Relaxed point defects in SiC (P63mc)

Each is one defect in a periodic cell, named by the atoms that it adds and removes. Nearby atoms may have rearranged, and its site needn't be the most stable one. Unless it was free, the lattice is the bulk crystal's, which may come from another functional.

One interstitial Li atom (C78LiSi78, charge +1), relaxed in r2SCAN:
157
Lattice="10.7639 2.6634 5.0481 6.1508 5.3267 -10.0961 -1.5377 7.9901 10.0961" pbc="T T T"
Li 6.151 5.33 -8.98
Si 7.736 6.243 -7.51
C 10.757 6.213 -5.652
C 4.608 6.217 -5.639
C 7.688 6.218 -5.639
Si 4.607 4.436 -5.017
Si 7.692 4.437 -5.017
Si 6.148 7.108 -5.018
Si 9.23 7.106 -5.017
Si 12.283 7.103 -5.025
C 4.612 4.44 -3.126
C 7.687 4.438 -3.126
C 6.15 7.104 -3.127
C 9.227 7.101 -3.126
C 12.302 7.102 -3.129
C 15.375 7.099 -3.136
C 7.689 9.761 -3.133
C 10.761 9.766 -3.129
C 13.825 9.774 -3.126
Si 3.075 3.552 -2.501
Si 6.149 3.551 -2.5
Si 4.613 6.216 -2.499
Si 7.688 6.214 -2.5
Si 10.762 6.212 -2.5
Si 13.832 6.21 -2.499
Si 6.151 8.879 -2.502
Si 9.226 8.876 -2.503
Si 12.291 8.879 -2.498
Si 15.33 8.905 -2.462
C 1.532 0.885 -0.595
C 3.076 3.553 -0.603
C 6.15 3.552 -0.605
C 4.614 6.216 -0.604
C 7.688 6.213 -0.605
C 10.764 6.214 -0.604
C 13.84 6.214 -0.606
C 6.153 8.878 -0.604
C 9.23 8.873 -0.607
C 12.301 8.879 -0.604
C 4.615 11.548 -0.595
C 7.728 11.519 -0.625
C 10.77 11.539 -0.606
C 13.84 11.543 -0.604
Si 3.082 1.779 0.025
Si 4.617 4.441 0.025
Si 7.688 4.438 0.023
Si 10.764 4.439 0.02
Si 1.55 4.456 0.023
Si 3.079 7.103 0.024
Si 6.153 7.1 0.024
Si 9.225 7.1 0.019
Si 12.301 7.104 0.02
Si 7.698 9.748 0.023
Si 4.615 9.758 0.026
Si 10.764 9.764 0.023
Si 13.831 9.771 0.032
Si 6.23 12.384 -0.037
Si 9.246 12.43 0.022
Si 12.303 12.428 0.021
C 0 1.779 1.912
C 3.09 1.784 1.922
C 1.539 4.437 1.919
C 4.618 4.441 1.921
C 7.692 4.436 1.922
C 10.765 4.441 1.922
C 3.077 7.098 1.921
C 6.156 7.099 1.92
C 9.224 7.104 1.915
C 12.306 7.106 1.915
C 4.615 9.748 1.922
C 7.688 9.766 1.918
C 10.765 9.764 1.919
C 13.84 9.769 1.923
C 6.155 12.428 1.913
C 9.227 12.429 1.919
C 12.301 12.424 1.916
C 15.378 12.431 1.921
Si 3.083 3.561 2.549
Si 6.153 3.551 2.546
Si 9.228 3.55 2.54
Si 1.538 6.215 2.547
Si 4.618 6.215 2.547
Si 7.691 6.212 2.545
Si 10.765 6.228 2.524
Si 9.228 8.878 2.546
Si 12.304 8.88 2.547
Si 7.697 11.537 2.549
Si 10.765 11.536 2.546
Si 13.841 11.543 2.547
Si 9.236 14.205 2.548
Si 12.293 14.198 2.524
Si 3.071 8.868 2.55
Si 6.158 8.868 2.55
Si 4.614 11.486 2.586
C 6.151 3.55 4.445
C -0.001 3.551 4.441
C 3.077 3.551 4.444
C 1.539 6.213 4.444
C 4.615 6.215 4.443
C 7.691 6.214 4.444
C 10.765 6.262 4.423
C 3.074 8.877 4.445
C 6.151 8.877 4.445
C 9.222 8.884 4.443
C 12.305 8.886 4.443
C 7.686 11.543 4.443
C 10.759 11.536 4.443
C 13.84 11.544 4.445
C 12.262 14.181 4.423
C 9.234 3.547 4.453
C 4.612 11.538 4.458
Si 10.764 4.53 5.01
Si 13.763 15.046 5.01
Si 1.539 4.437 5.068
Si 4.612 4.441 5.072
Si 7.683 4.441 5.073
Si 3.078 7.1 5.069
Si 6.151 7.101 5.072
Si 9.214 7.119 5.07
Si 1.537 9.763 5.071
Si 4.613 9.756 5.08
Si 7.686 9.767 5.073
Si 10.762 9.764 5.071
Si 9.225 12.427 5.072
Si 12.293 12.41 5.071
C 0.005 7.101 6.97
C 3.08 7.103 6.964
C 6.151 7.105 6.968
C 9.226 7.102 6.966
C 1.537 9.766 6.97
C 4.611 9.765 6.971
C 7.688 9.766 6.969
C 10.765 9.765 6.968
C 9.226 12.428 6.968
C 12.303 12.428 6.967
Si 1.551 6.207 7.574
Si 4.616 6.215 7.593
Si 7.684 6.225 7.597
Si 10.764 6.224 7.596
Si 0.001 8.879 7.588
Si 3.075 8.877 7.594
Si 6.15 8.88 7.595
Si 9.226 8.882 7.595
Si 7.688 11.541 7.597
Si 10.761 11.54 7.596
C 3.074 8.876 9.491
C 6.15 8.878 9.492
C 9.226 8.878 9.493
C 7.688 11.542 9.494
C 10.764 11.541 9.494
Si 9.225 7.104 10.119
Si 4.613 9.767 10.115
Si 7.688 9.766 10.116
Si 10.765 9.765 10.116
C 4.614 9.767 12.011
C 7.689 9.763 12.019
Si 9.229 8.878 12.637

One interstitial Mg atom (C32MgSi32, charge +2), loosely relaxed in r2SCAN:
65
Lattice="7.6885 2.6634 -5.0481 -1.5377 7.9901 -5.0481 7.6885 2.6634 5.0481" pbc="T T T"
Mg 6.152 10.651 -9.125
C 4.589 9.754 -8.193
C 7.71 9.75 -8.192
Si 6.148 8.788 -7.495
C 4.636 6.209 -5.667
C 7.69 6.303 -5.707
C 3.075 8.869 -5.665
C 9.226 8.876 -5.669
C 10.684 11.492 -5.71
C 6.142 8.884 -5.641
Si 7.687 4.609 -5.155
Si 12.149 12.339 -5.155
Si 4.609 4.439 -5.03
Si 3.114 7.094 -5.043
Si 6.139 7.118 -5.022
Si 9.243 7.118 -5.042
Si 10.757 9.74 -5.042
Si 4.601 9.769 -5.028
Si 7.692 9.761 -5.03
C 1.539 4.439 -3.156
C 3.073 7.097 -3.156
C 9.229 7.09 -3.154
C 10.772 9.764 -3.153
C 4.586 4.452 -3.138
C 7.684 4.463 -3.145
C 10.778 4.451 -3.149
C 6.15 7.1 -3.134
C 12.3 7.101 -3.134
C 13.834 9.744 -3.148
C 4.61 9.762 -3.132
C 7.697 9.758 -3.134
Si 3.065 8.863 -2.552
Si 9.251 8.86 -2.556
Si 3.063 3.549 -2.511
Si 1.557 6.2 -2.511
Si 4.605 6.222 -2.51
Si 7.691 6.234 -2.505
Si 10.772 6.217 -2.514
Si 6.154 8.877 -2.526
Si 12.301 8.865 -2.513
Si 10.747 11.525 -2.507
Si 6.068 3.597 -2.446
Si 9.299 3.595 -2.448
C 9.315 8.824 -0.667
C 1.53 0.877 -0.61
C 3.072 3.549 -0.619
C 6.138 3.556 -0.592
C 9.215 3.552 -0.594
C 4.611 6.215 -0.619
C 7.693 6.216 -0.615
C 10.779 6.193 -0.619
C 13.85 6.205 -0.607
C 6.154 8.887 -0.609
Si 7.847 9.672 -0.107
Si 3.081 1.78 0.01
Si 4.6 4.444 0.024
Si 7.678 4.443 0.02
Si 10.741 4.437 0.026
Si 6.146 7.093 0.011
Si 9.25 7.069 0.005
C 7.687 4.441 1.916
C 10.763 4.436 1.914
Si 9.225 3.546 2.521
Si 6.148 3.55 2.523
Si 7.694 6.228 2.499

One interstitial Mg atom (C32MgSi32), loosely relaxed in r2SCAN:
65
Lattice="7.6885 2.6634 -5.0481 -1.5377 7.9901 -5.0481 7.6885 2.6634 5.0481" pbc="T T T"
C 7.627 9.567 -8.222
C 4.623 9.746 -8.191
Si 6.151 8.626 -7.697
Mg 6.372 10.645 -6.85
C 4.62 6.222 -5.676
C 7.696 6.207 -5.665
C 3.083 8.859 -5.685
C 6.163 8.855 -5.698
C 9.248 8.874 -5.691
C 10.764 11.535 -5.673
Si 4.611 4.459 -5.058
Si 9.238 7.113 -5.053
Si 10.772 9.756 -5.05
Si 12.305 12.422 -5.056
Si 7.693 4.42 -5.043
Si -0.009 7.075 -4.997
Si 3.069 7.094 -5.041
Si 6.16 7.088 -5.025
Si 4.587 9.725 -5.019
Si 7.76 9.723 -4.99
C 7.611 4.43 -3.158
C 4.539 4.473 -3.169
C 10.888 4.467 -3.223
C 9.231 7.185 -3.191
C 13.801 9.605 -3.186
C 10.771 9.765 -3.154
C 1.531 4.408 -3.137
C 3.057 7.094 -3.149
C 6.161 7.096 -3.137
C 12.28 7.081 -3.142
C 4.627 9.755 -3.142
C 7.687 9.768 -3.128
Si 6.004 3.614 -2.6
Si 3.045 3.544 -2.514
Si 1.494 6.209 -2.538
Si 4.601 6.237 -2.525
Si 7.777 6.205 -2.484
Si 10.706 6.221 -2.501
Si 12.269 8.824 -2.521
Si 3.08 8.863 -2.528
Si 6.153 8.864 -2.516
Si 9.232 8.897 -2.517
Si 10.776 11.521 -2.516
Si 9.33 4.382 -2.318
C 1.542 0.869 -0.605
C 3.081 3.539 -0.634
C 6.171 3.535 -0.647
C 9.243 3.607 -0.564
C 4.609 6.193 -0.638
C 7.681 6.24 -0.599
C 10.785 6.235 -0.604
C 13.833 6.211 -0.618
C 6.141 8.868 -0.629
C 9.23 8.88 -0.628
Si 3.087 1.759 -0.015
Si 4.605 4.426 0.014
Si 10.8 4.466 0.047
Si 6.134 7.083 -0.022
Si 9.232 7.112 0.016
Si 7.681 4.504 0.083
C 7.681 4.416 1.939
C 10.777 4.428 1.926
Si 6.125 3.537 2.535
Si 7.695 6.181 2.54
Si 9.227 3.538 2.551

One interstitial Mg atom (C32MgSi32, charge +1, atomic moments summing to 0.3 μB), loosely relaxed in r2SCAN:
65
Lattice="7.6885 2.6634 -5.0481 -1.5377 7.9901 -5.0481 7.6885 2.6634 5.0481" pbc="T T T"
C 4.622 9.773 -8.185
C 7.668 9.78 -8.162
Si 6.122 8.683 -7.668
Si 3.091 8.863 -7.562
Mg 6.161 10.651 -6.616
C 4.613 6.223 -5.679
C 7.691 6.213 -5.664
C 6.148 8.847 -5.673
C 3.065 8.862 -5.678
C 9.254 8.865 -5.669
C 10.769 11.543 -5.665
Si 12.306 12.435 -5.052
Si 7.687 4.435 -5.049
Si 0.002 7.103 -5.034
Si 3.069 7.097 -5.042
Si 6.148 7.081 -5.03
Si 9.235 7.096 -5.039
Si 4.542 9.717 -4.979
Si 7.772 9.721 -4.977
Si 10.776 9.765 -5.038
C 4.524 4.492 -3.191
C 10.86 4.489 -3.194
C 13.845 9.662 -3.193
C 1.516 4.444 -3.145
C 7.688 4.428 -3.134
C 3.063 7.121 -3.147
C 6.153 7.096 -3.136
C 9.233 7.103 -3.149
C 12.301 7.105 -3.139
C 4.632 9.763 -3.122
C 7.704 9.758 -3.12
C 10.767 9.762 -3.147
Si 5.992 3.639 -2.641
Si 9.388 3.674 -2.616
Si 0.015 3.53 -2.509
Si 3.041 3.562 -2.52
Si 1.541 6.217 -2.51
Si 4.588 6.241 -2.521
Si 7.713 6.212 -2.514
Si 10.765 6.229 -2.52
Si 3.102 8.877 -2.51
Si 6.169 8.875 -2.505
Si 9.24 8.87 -2.509
Si 12.292 8.872 -2.518
C 1.542 0.888 -0.609
C 3.08 3.556 -0.634
C 6.133 3.562 -0.627
C 9.255 3.572 -0.625
C 4.613 6.211 -0.634
C 7.699 6.235 -0.63
C 10.758 6.214 -0.632
C 13.834 6.22 -0.617
C 6.155 8.876 -0.609
C 9.227 8.879 -0.614
Si 3.091 1.787 -0.031
Si 4.597 4.45 0.015
Si 10.782 4.455 0.018
Si 6.151 7.087 -0.031
Si 9.229 7.112 0.007
Si 12.28 7.117 -0.034
Si 7.698 4.528 0.069
C 7.701 4.427 1.926
C 10.77 4.442 1.912
Si 9.237 3.54 2.543
Si 6.154 3.552 2.536

One interstitial B atom (BC32Si32, charge -1), loosely relaxed in r2SCAN:
65
Lattice="7.6885 2.6634 -5.0481 -1.5377 7.9901 -5.0481 7.6885 2.6634 5.0481" pbc="T T T"
B 6.132 10.368 -8.421
C 4.608 9.686 -8.212
C 7.685 9.72 -8.207
Si 3.091 8.864 -7.533
Si 6.144 8.707 -7.417
C 10.769 11.541 -5.67
C 4.61 6.21 -5.641
C 7.698 6.196 -5.643
C 3.078 8.878 -5.64
C 6.153 8.85 -5.602
C 9.232 8.879 -5.644
Si 4.618 4.431 -5.01
Si -0.053 7.122 -5.036
Si 3.062 7.099 -5.02
Si 6.162 7.062 -4.995
Si 9.224 7.099 -5.017
Si 4.608 9.776 -5.018
Si 7.698 9.774 -5.02
Si 10.771 9.779 -5.024
Si 12.349 12.443 -5.036
Si 7.692 4.364 -4.941
C 1.555 4.423 -3.113
C 4.662 4.432 -3.116
C 10.724 4.437 -3.118
C 7.71 4.741 -3.109
C 3.051 7.102 -3.125
C 12.295 7.096 -3.134
C 6.111 7.157 -3.121
C 9.255 7.175 -3.125
C 13.842 9.706 -3.12
C 4.589 9.787 -3.13
C 7.688 9.779 -3.128
C 10.776 9.771 -3.123
Si 0.026 3.525 -2.476
Si 3.118 3.547 -2.496
Si 6.324 3.59 -2.488
Si 9.089 3.595 -2.485
Si 1.532 6.196 -2.482
Si 4.614 6.214 -2.496
Si 10.75 6.218 -2.5
Si 7.694 6.398 -2.469
Si 12.284 8.849 -2.491
Si 3.041 8.881 -2.499
Si 6.124 8.903 -2.516
Si 9.246 8.907 -2.492
C 1.558 0.899 -0.616
C 3.083 3.549 -0.6
C 6.174 3.553 -0.603
C 9.22 3.553 -0.601
C 4.615 6.212 -0.598
C 10.761 6.22 -0.599
C 13.823 6.226 -0.615
C 7.696 6.253 -0.581
C 6.148 8.845 -0.649
C 9.225 8.89 -0.613
Si 3.069 1.776 0.038
Si 4.617 4.436 0.017
Si 10.781 4.438 0.009
Si 7.698 4.458 0.024
Si 6.149 7.108 0.022
Si 9.233 7.125 0.037
C 7.699 4.437 1.921
C 10.797 4.437 1.912
Si 6.144 3.564 2.552
Si 9.245 3.563 2.551

One interstitial B atom (BC32Si32, atomic moments summing to 0.4 μB), loosely relaxed in r2SCAN:
65
Lattice="7.6885 2.6634 -5.0481 -1.5377 7.9901 -5.0481 7.6885 2.6634 5.0481" pbc="T T T"
B 6.159 10.648 -8.577
C 4.675 9.796 -8.194
C 7.625 9.803 -8.192
Si 3.069 8.875 -7.558
Si 6.152 8.777 -7.483
C 4.6 6.22 -5.663
C 7.692 6.187 -5.662
C 3.084 8.882 -5.668
C 9.23 8.876 -5.664
C 10.79 11.553 -5.662
C 6.158 8.863 -5.637
Si 7.692 4.347 -5.053
Si 12.383 12.473 -5.053
Si 4.6 4.447 -5.048
Si 3.056 7.104 -5.04
Si 6.157 7.064 -5.032
Si 9.215 7.09 -5.038
Si 4.613 9.757 -5.028
Si 7.703 9.758 -5.026
Si 10.769 9.782 -5.038
C 1.508 4.448 -3.142
C 7.694 4.372 -3.145
C 4.582 4.457 -3.139
C 10.79 4.462 -3.139
C 3.054 7.124 -3.142
C 6.143 7.075 -3.148
C 9.223 7.097 -3.141
C 12.295 7.107 -3.15
C 13.833 9.732 -3.139
C 4.625 9.764 -3.146
C 7.696 9.762 -3.143
C 10.767 9.772 -3.141
Si 0.004 3.53 -2.501
Si 3.048 3.561 -2.51
Si 1.538 6.215 -2.505
Si 4.591 6.234 -2.509
Si 7.689 6.221 -2.51
Si 10.769 6.239 -2.508
Si 3.096 8.886 -2.501
Si 6.157 8.858 -2.527
Si 9.235 8.873 -2.5
Si 12.283 8.862 -2.508
Si 6.071 3.598 -2.438
Si 9.314 3.602 -2.435
C 1.581 0.908 -0.657
C 13.8 6.237 -0.658
C 6.156 8.832 -0.657
C 3.073 3.558 -0.619
C 6.147 3.554 -0.59
C 9.244 3.553 -0.589
C 4.606 6.214 -0.618
C 7.689 6.205 -0.62
C 10.753 6.224 -0.615
C 9.211 8.887 -0.614
Si 3.082 1.784 0.002
Si 7.697 4.444 0.02
Si 4.593 4.451 0.02
Si 10.801 4.454 0.016
Si 6.147 7.093 0.002
Si 9.216 7.118 0.007
Si 7.618 9.807 -0.009
C 7.696 4.431 1.902
C 10.784 4.46 1.899
Si 6.145 3.555 2.517
Si 9.247 3.557 2.521

One interstitial B atom (BC78Si78, charge +3), relaxed in r2SCAN:
157
Lattice="10.7639 2.6634 5.0481 6.1508 5.3267 -10.0961 -1.5377 7.9901 10.0961" pbc="T T T"
B 6.149 5.323 -8.298
Si 7.834 6.299 -7.444
C 4.599 6.222 -5.617
C 7.704 6.221 -5.616
C 10.771 6.22 -5.648
Si 4.607 4.434 -4.997
Si 7.696 4.433 -4.997
Si 6.152 7.108 -4.997
Si 9.253 7.118 -4.994
Si 12.306 7.113 -5.029
C 4.616 4.439 -3.121
C 7.694 4.436 -3.12
C 6.155 7.099 -3.121
C 9.244 7.105 -3.114
C 12.332 7.112 -3.132
C 15.526 7.187 -3.145
C 7.686 9.762 -3.131
C 10.756 9.768 -3.128
C 13.799 9.789 -3.142
Si 6.153 3.547 -2.494
Si 3.074 3.552 -2.503
Si 4.611 6.215 -2.494
Si 7.698 6.215 -2.493
Si 10.775 6.21 -2.494
Si 13.821 6.202 -2.487
Si 6.151 8.877 -2.503
Si 9.223 8.882 -2.493
Si 12.273 8.885 -2.491
Si 15.229 8.965 -2.395
C 1.548 0.893 -0.633
C 3.075 3.553 -0.607
C 6.153 3.551 -0.604
C 4.612 6.215 -0.603
C 7.694 6.215 -0.604
C 10.772 6.216 -0.604
C 13.856 6.223 -0.615
C 6.149 8.876 -0.606
C 9.222 8.882 -0.599
C 12.296 8.883 -0.6
C 4.613 11.528 -0.633
C 7.689 11.539 -0.603
C 10.758 11.544 -0.6
C 13.832 11.54 -0.602
Si 6.148 12.429 -0.092
Si 3.088 1.783 0
Si 1.541 4.437 0.014
Si 4.617 4.44 0.017
Si 7.692 4.438 0.015
Si 10.768 4.439 0.014
Si 3.071 7.094 0.018
Si 6.153 7.096 0.018
Si 9.229 7.103 0.021
Si 12.299 7.109 0.025
Si 4.609 9.748 0
Si 7.683 9.76 0.017
Si 10.755 9.77 0.028
Si 9.227 12.435 0.016
Si 12.294 12.433 0.024
Si 13.812 9.779 0.055
C 0 1.601 1.901
C 3.114 1.797 1.906
C 1.531 4.407 1.913
C 4.617 4.443 1.915
C 7.684 4.441 1.91
C 10.764 4.442 1.911
C 3.067 7.083 1.916
C 6.151 7.094 1.916
C 9.22 7.111 1.92
C 12.303 7.103 1.919
C 4.61 9.716 1.905
C 7.665 9.784 1.917
C 10.755 9.77 1.923
C 13.832 9.767 1.934
C 9.197 12.44 1.917
C 12.29 12.43 1.921
C 15.376 12.419 1.91
C 6 12.513 1.903
Si 6.153 3.555 2.542
Si 9.22 3.556 2.508
Si 1.529 6.205 2.548
Si 4.613 6.213 2.548
Si 7.689 6.213 2.541
Si 10.761 6.22 2.528
Si 9.224 8.884 2.549
Si 10.757 11.539 2.549
Si 13.832 11.542 2.545
Si 12.305 14.205 2.529
Si 3.094 3.572 2.554
Si 3.064 8.844 2.552
Si 6.157 8.849 2.554
Si 12.294 8.878 2.55
Si 7.709 11.528 2.562
Si 9.254 14.212 2.554
Si 4.612 11.367 2.653
C -0.002 3.531 4.432
C 3.078 3.551 4.445
C 6.149 3.554 4.442
C 9.216 3.557 4.416
C 1.534 6.206 4.439
C 4.61 6.214 4.444
C 7.686 6.216 4.441
C 10.76 6.217 4.443
C 3.076 8.87 4.442
C 6.147 8.874 4.445
C 9.221 8.879 4.445
C 12.294 8.874 4.445
C 7.675 11.548 4.435
C 10.759 11.545 4.444
C 13.834 11.538 4.442
C 12.301 14.205 4.445
C 4.614 11.524 4.479
Si 7.677 4.447 5.05
Si 10.764 4.437 4.955
Si 13.843 15.093 4.955
Si 1.542 4.437 5.071
Si 4.613 4.445 5.072
Si 3.071 7.093 5.071
Si 6.145 7.097 5.072
Si 9.218 7.102 5.062
Si 4.61 9.734 5.101
Si 1.543 9.758 5.066
Si 7.683 9.756 5.074
Si 10.761 9.766 5.069
Si 9.231 12.436 5.073
Si 12.303 12.424 5.062
C 0.002 7.101 6.958
C 3.074 7.099 6.967
C 6.145 7.106 6.967
C 9.232 7.075 6.962
C 1.544 9.77 6.957
C 4.614 9.759 6.979
C 7.694 9.759 6.965
C 10.769 9.766 6.964
C 9.232 12.43 6.965
C 12.324 12.446 6.961
Si 1.538 6.213 7.577
Si 4.608 6.217 7.599
Si 7.668 6.236 7.603
Si 10.763 6.239 7.609
Si 0.007 8.883 7.556
Si 3.075 8.874 7.594
Si 6.153 8.878 7.6
Si 9.234 8.877 7.593
Si 7.697 11.537 7.598
Si 10.766 11.544 7.592
C 3.076 8.879 9.491
C 6.155 8.878 9.492
C 9.229 8.871 9.485
C 7.695 11.54 9.488
C 10.77 11.542 9.484
Si 9.217 7.099 10.115
Si 4.619 9.767 10.113
Si 7.692 9.764 10.109
Si 10.764 9.763 10.108
C 4.621 9.768 12.013
C 7.69 9.765 12.008
Si 9.227 8.869 12.604

One interstitial B atom (BC78Si78, charge +1), relaxed in r2SCAN:
157
Lattice="10.7639 2.6634 5.0481 6.1508 5.3267 -10.0961 -1.5377 7.9901 10.0961" pbc="T T T"
B 6.153 5.316 -8.605
Si 7.784 6.264 -7.458
C 4.606 6.213 -5.617
C 7.697 6.212 -5.615
C 10.773 6.214 -5.643
Si 4.605 4.43 -4.998
Si 7.699 4.427 -4.997
Si 6.151 7.104 -4.998
Si 9.25 7.107 -4.999
Si 12.326 7.099 -5.03
C 4.615 4.435 -3.117
C 7.693 4.432 -3.117
C 6.155 7.095 -3.118
C 9.239 7.101 -3.115
C 12.329 7.106 -3.126
C 15.456 7.142 -3.132
C 7.686 9.761 -3.125
C 10.757 9.764 -3.124
C 13.815 9.773 -3.134
Si 3.073 3.546 -2.499
Si 6.152 3.544 -2.491
Si 4.612 6.211 -2.49
Si 7.696 6.21 -2.49
Si 10.778 6.21 -2.493
Si 13.843 6.212 -2.482
Si 6.15 8.874 -2.498
Si 9.221 8.879 -2.489
Si 12.283 8.878 -2.492
Si 15.28 8.929 -2.412
C 1.576 0.905 -0.65
C 6.151 3.545 -0.601
C 3.079 3.551 -0.603
C 4.613 6.211 -0.598
C 7.694 6.21 -0.601
C 10.768 6.214 -0.602
C 13.844 6.215 -0.601
C 6.152 8.868 -0.602
C 9.219 8.88 -0.595
C 12.296 8.877 -0.597
C 4.613 11.49 -0.649
C 7.666 11.55 -0.601
C 10.754 11.54 -0.595
C 13.832 11.535 -0.601
Si 3.084 1.776 0.005
Si 1.526 4.416 0.016
Si 4.615 4.435 0.023
Si 7.69 4.434 0.018
Si 10.766 4.435 0.02
Si 3.068 7.089 0.023
Si 6.154 7.095 0.023
Si 9.227 7.103 0.029
Si 12.297 7.102 0.033
Si 4.611 9.748 0.003
Si 7.677 9.778 0.02
Si 10.755 9.766 0.032
Si 13.818 9.77 0.049
Si 9.205 12.425 0.02
Si 12.292 12.426 0.029
Si 6.078 12.465 -0.012
C -0.001 1.678 1.916
C 3.097 1.781 1.917
C 1.529 4.405 1.92
C 4.614 4.436 1.921
C 7.68 4.438 1.907
C 10.764 4.437 1.91
C 3.069 7.083 1.921
C 6.15 7.094 1.92
C 9.221 7.104 1.924
C 12.299 7.097 1.924
C 4.61 9.733 1.914
C 7.669 9.78 1.924
C 10.756 9.764 1.928
C 13.833 9.759 1.933
C 9.2 12.431 1.925
C 12.292 12.425 1.924
C 15.374 12.412 1.908
C 6.07 12.468 1.917
Si 6.152 3.548 2.546
Si 9.218 3.552 2.52
Si 1.531 6.197 2.548
Si 7.688 6.208 2.546
Si 13.833 11.537 2.55
Si 3.085 3.557 2.553
Si 4.613 6.208 2.551
Si 10.761 6.208 2.554
Si 3.069 8.852 2.551
Si 6.155 8.858 2.553
Si 9.22 8.878 2.553
Si 12.293 8.87 2.555
Si 4.612 11.422 2.638
Si 7.686 11.538 2.57
Si 10.755 11.538 2.553
Si 9.245 14.204 2.556
Si 12.308 14.201 2.554
C -0.001 3.537 4.448
C 3.073 3.545 4.449
C 6.142 3.549 4.446
C 9.187 3.567 4.398
C 1.535 6.203 4.442
C 4.61 6.21 4.448
C 7.682 6.214 4.445
C 10.761 6.185 4.446
C 3.076 8.868 4.444
C 6.148 8.873 4.448
C 12.294 8.863 4.45
C 10.766 11.54 4.45
C 13.834 11.527 4.446
C 12.324 14.211 4.447
C 9.224 8.868 4.451
C 4.613 11.53 4.479
C 7.687 11.537 4.453
Si 10.763 4.35 5.036
Si 13.913 15.128 5.035
Si 1.537 4.434 5.079
Si 4.61 4.436 5.075
Si 7.679 4.438 5.051
Si 3.071 7.091 5.076
Si 6.148 7.096 5.074
Si 9.234 7.081 5.064
Si 4.611 9.738 5.095
Si 1.541 9.758 5.071
Si 7.69 9.752 5.078
Si 10.764 9.76 5.072
Si 9.234 12.427 5.078
Si 12.309 12.439 5.063
C 0 7.096 6.958
C 3.072 7.096 6.97
C 6.145 7.098 6.97
C 9.233 7.071 6.968
C 1.547 9.766 6.956
C 4.615 9.757 6.979
C 7.694 9.753 6.971
C 10.769 9.761 6.968
C 9.233 12.426 6.971
C 12.321 12.441 6.968
Si 1.532 6.212 7.603
Si 4.605 6.213 7.604
Si 7.675 6.221 7.601
Si 10.763 6.205 7.614
Si 0.008 8.879 7.57
Si 3.074 8.871 7.599
Si 6.152 8.872 7.602
Si 9.234 8.866 7.595
Si 7.697 11.532 7.599
Si 10.771 11.541 7.595
C 3.081 8.875 9.495
C 6.154 8.871 9.493
C 9.229 8.867 9.488
C 7.693 11.535 9.489
C 10.769 11.538 9.487
Si 9.22 7.093 10.119
Si 4.618 9.759 10.121
Si 7.691 9.759 10.116
Si 10.764 9.759 10.115
C 4.619 9.762 12.018
C 7.689 9.759 12.006
Si 9.226 8.862 12.618
